Relaxed structures: Fm-3m Rb2O(110) on Pnma Sb2Se3(100)

3 cells of Rb2O(110) on 2 of Sb2Se3(100), with [1-1-2] along [010]; the film is strained by +0.2% and −2.8% in the plane and +1.1% along its normal. The learned potential PET-MAD placed the film on the substrate, for up to three pairs of terminations. DFT then relaxed up to 6 Å on each side of the interface, with the rest of the substrate held and the rest of the film rigid, and the same atoms of each slab alone.

The interface (24 O, 48 Rb, 32 Sb and 48 Se atoms), relaxed in r2SCAN+rVV10:
152
Lattice="7.983 0 0 0 11.6356 0 0 0 56" pbc="T T F"
Se 0.994 2.22 6.634
Se 4.985 2.22 6.634
Sb 2.986 0.526 7.506
Sb 6.977 0.526 7.506
Se 2.988 5.281 7.452
Se 6.979 5.281 7.452
Se 0.997 10.084 8.63
Se 4.989 10.084 8.63
Sb 0.992 4.043 8.696
Sb 4.984 4.043 8.696
Sb 2.988 7.879 9.613
Sb 6.979 7.879 9.613
Se 2.992 1.492 9.884
Se 6.983 1.492 9.884
Se 0.994 6.416 10.716
Se 4.985 6.416 10.716
Sb 0.993 11.212 10.959
Sb 4.984 11.212 10.959
Se 2.994 9.385 11.784
Se 6.985 9.385 11.784
Se 0.998 3.567 12.738
Se 4.989 3.567 12.738
Sb 2.994 5.378 13.518
Sb 6.985 5.378 13.518
Se 2.994 0.633 13.73
Se 6.985 0.633 13.73
Se 0.998 7.304 14.619
Se 4.989 7.304 14.619
Sb 0.998 1.996 14.9
Sb 4.989 1.996 14.9
Sb 2.994 9.64 15.619
Sb 6.985 9.64 15.619
Se 2.994 4.331 15.899
Se 6.985 4.331 15.899
Se 0.998 11.002 16.789
Se 4.989 11.002 16.789
Sb 0.998 6.258 17.001
Sb 4.989 6.258 17.001
Se 2.994 8.068 17.78
Se 6.985 8.068 17.78
Se 0.998 2.251 18.735
Se 4.989 2.251 18.735
Sb 2.994 0.44 19.514
Sb 6.985 0.44 19.514
Se 2.994 5.184 19.726
Se 6.985 5.184 19.726
Se 0.998 10.149 20.616
Se 4.989 10.149 20.616
Sb 0.998 3.822 20.896
Sb 4.989 3.822 20.896
Sb 2.994 7.814 21.616
Sb 6.985 7.814 21.616
Se 2.994 1.487 21.896
Se 6.985 1.487 21.896
Se 0.998 6.451 22.785
Se 4.989 6.451 22.785
Sb 0.998 11.196 22.998
Sb 4.989 11.196 22.998
Se 2.994 9.385 23.777
Se 6.985 9.385 23.777
Se 1.075 3.641 24.66
Se 5.119 3.664 24.68
Sb 7.145 5.269 25.395
Se 3.071 0.672 25.712
Se 7.085 0.668 25.738
Sb 3.249 5.953 25.708
Sb 5.034 2.051 26.722
Se 1.14 7.39 26.733
Se 5.006 7.565 26.831
Sb 1.201 2.24 26.887
Sb 7.269 10.263 27.639
Se 3.062 4.352 27.805
Se 7.039 4.373 27.914
Sb 3.326 9.372 27.921
Sb 0.906 6.013 28.904
Se 5.143 11.087 28.957
Se 1.045 11.371 29.081
Se 7.173 8.036 29.667
Rb 4.035 2.443 30.343
Se 3.155 8.121 30.277
Sb 5.282 6.471 30.473
Rb 2.574 11.196 32.214
Rb 0.006 1.685 32.333
Rb 5.733 9.846 32.282
O 5.527 6.717 32.355
O 2.65 2.486 32.524
Rb 2.726 5.189 32.476
Rb 0.455 7.819 32.638
O 0.217 10.469 33.044
Rb 4.297 1.685 34.629
Rb 6.862 5.356 34.65
O 1.645 6.385 34.772
Rb 4.277 7.538 34.759
O 4.282 10.345 34.813
O 6.975 2.636 34.986
Rb 1.59 3.465 34.966
Rb 1.666 9.477 35.059
Rb 6.875 11.425 35.079
Rb 0.313 1.621 37.279
O 2.979 2.586 37.278
Rb 5.642 3.564 37.277
Rb 2.974 5.5 37.279
O 5.64 6.465 37.278
Rb 0.321 7.443 37.277
Rb 5.635 9.378 37.279
O 0.318 10.343 37.278
Rb 2.982 11.321 37.277
Rb 4.305 1.621 39.676
O 6.971 2.586 39.676
Rb 1.651 3.564 39.675
Rb 6.966 5.5 39.676
O 1.649 6.465 39.676
Rb 4.312 7.443 39.675
Rb 1.644 9.378 39.676
O 4.31 10.343 39.676
Rb 6.973 11.321 39.675
Rb 0.313 1.621 42.074
O 2.979 2.586 42.073
Rb 5.642 3.564 42.072
Rb 2.974 5.5 42.074
O 5.64 6.465 42.073
Rb 0.321 7.443 42.072
Rb 5.635 9.378 42.074
O 0.318 10.343 42.073
Rb 2.982 11.321 42.072
Rb 4.305 1.621 44.471
O 6.971 2.586 44.471
Rb 1.651 3.564 44.47
Rb 6.966 5.5 44.471
O 1.649 6.465 44.471
Rb 4.312 7.443 44.47
Rb 1.644 9.378 44.471
O 4.31 10.343 44.471
Rb 6.973 11.321 44.47
Rb 0.317 1.611 46.864
Rb 5.632 3.578 46.865
Rb 2.978 5.489 46.864
Rb 0.31 7.457 46.865
Rb 5.639 9.368 46.864
Rb 2.971 11.335 46.865
O 2.973 2.593 47.047
O 5.634 6.471 47.047
O 0.312 10.35 47.047
O 6.966 2.589 49.022
O 1.644 6.467 49.022
O 4.305 10.346 49.022
Rb 4.363 1.588 49.388
Rb 1.603 3.593 49.381
Rb 7.024 5.466 49.388
Rb 4.264 7.472 49.381
Rb 1.702 9.345 49.388
Rb 6.925 11.351 49.381

The strained slab of Fm-3m Rb2O(110) alone (24 O and 48 Rb atoms), relaxed in r2SCAN+rVV10:
72
Lattice="7.983 0 0 0 11.6356 0 0 0 30.24" pbc="T T F"
Rb 3.029 5.512 6.65
Rb 0.366 1.634 6.656
Rb 5.587 3.623 6.657
Rb 0.262 7.502 6.651
Rb 5.69 9.394 6.658
Rb 2.925 11.384 6.652
O 2.976 2.627 6.973
O 5.638 6.505 6.973
O 0.315 10.387 6.974
O 6.969 2.629 8.981
O 1.647 6.508 8.976
O 4.308 10.387 8.979
Rb 4.31 1.64 9.144
Rb 1.644 3.618 9.144
Rb 6.973 5.519 9.144
Rb 4.304 7.494 9.142
Rb 1.65 9.397 9.142
Rb 6.966 11.374 9.146
Rb 0.31 1.659 11.528
O 2.977 2.624 11.527
Rb 5.64 3.602 11.526
Rb 2.971 5.537 11.528
O 5.638 6.502 11.527
Rb 0.318 7.48 11.526
Rb 5.632 9.416 11.528
O 0.316 10.381 11.527
Rb 2.979 11.359 11.526
Rb 4.302 1.659 13.925
O 6.968 2.624 13.925
Rb 1.648 3.602 13.924
Rb 6.963 5.537 13.925
O 1.646 6.502 13.925
Rb 4.309 7.48 13.924
Rb 1.641 9.416 13.925
O 4.307 10.381 13.925
Rb 6.97 11.359 13.924
Rb 0.31 1.659 16.323
O 2.977 2.624 16.322
Rb 5.64 3.602 16.321
Rb 2.971 5.537 16.323
O 5.638 6.502 16.322
Rb 0.318 7.48 16.321
Rb 5.632 9.416 16.323
O 0.316 10.381 16.322
Rb 2.979 11.359 16.321
Rb 4.302 1.659 18.72
O 6.968 2.624 18.72
Rb 1.648 3.602 18.719
Rb 6.963 5.537 18.72
O 1.646 6.502 18.72
Rb 4.309 7.48 18.719
Rb 1.641 9.416 18.72
O 4.307 10.381 18.72
Rb 6.97 11.359 18.719
Rb 0.315 1.648 21.113
Rb 5.629 3.616 21.114
Rb 2.976 5.527 21.113
Rb 0.307 7.494 21.114
Rb 5.637 9.405 21.113
Rb 2.968 11.373 21.114
O 2.971 2.63 21.296
O 5.632 6.509 21.296
O 0.31 10.387 21.296
O 6.963 2.626 23.271
O 1.641 6.505 23.271
O 4.302 10.383 23.271
Rb 4.361 1.625 23.637
Rb 1.601 3.631 23.63
Rb 7.022 5.504 23.637
Rb 4.261 7.51 23.63
Rb 1.7 9.383 23.637
Rb 6.923 11.388 23.63
